Relaxed structures from a DFT study of the gas-phase ligand exchange TiI4 + Al(CH3)3 → Ti(CH3)I3 + Al(CH3)2I

They can include metastable forms and fragments. Learned potentials proposed many of the starting structures.

A free molecule (1 C, 3 H, 3 I and 1 Ti atoms, singlet), relaxed in ωB97X-D3(BJ):
8
pbc="F F F"
Ti 0.602 -0.558 -0.33
C -0.764 0.71 0.42
H -0.625 1.692 -0.06
H -1.766 0.309 0.199
H -0.607 0.784 1.508
I 0.172 -2.75 0.812
I 0.158 -0.626 -2.799
I 2.83 0.44 0.25

The products' complex (1 Al, 3 C, 9 H, 4 I and 1 Ti atoms, singlet), relaxed in ωB97X-D3(BJ):
18
pbc="F F F"
Ti -1.166 -1.146 1.413
I 0.342 1.169 1.134
I -1.706 -3.616 1.776
I 0.314 -1.971 -0.752
I -3.39 -0.13 0.883
Al 0.77 0.545 -1.388
C -0.819 -0.827 3.405
H -1.561 -1.407 3.971
H -0.889 0.238 3.668
H 0.195 -1.206 3.618
C 2.66 0.774 -1.775
H 2.926 0.319 -2.745
H 2.929 1.842 -1.829
H 3.293 0.308 -1.003
C -0.742 1.178 -2.431
H -1.701 0.905 -1.962
H -0.733 0.749 -3.448
H -0.722 2.276 -2.536

An intermediate (1 Al, 3 C, 9 H, 4 I and 1 Ti atoms, singlet), relaxed in ωB97X-D3(BJ):
18
pbc="F F F"
Ti -1.489 -1.002 0.714
I -3.924 -0.863 -0.01
I -1.506 -3.462 1.366
I -0.725 -1.7 -1.931
I -1.592 0.117 3.002
Al 0.513 0.137 -0.632
C 0.988 -0.937 0.991
H 0.569 -1.602 1.755
H 1.501 -0.14 1.558
H 1.743 -1.561 0.477
C 1.984 1.056 -1.488
H 2.792 0.356 -1.757
H 1.659 1.556 -2.415
H 2.417 1.826 -0.828
C -1.075 1.278 -0.191
H -0.543 2.059 0.382
H -1.229 1.628 -1.228
H -2.085 1.254 0.236
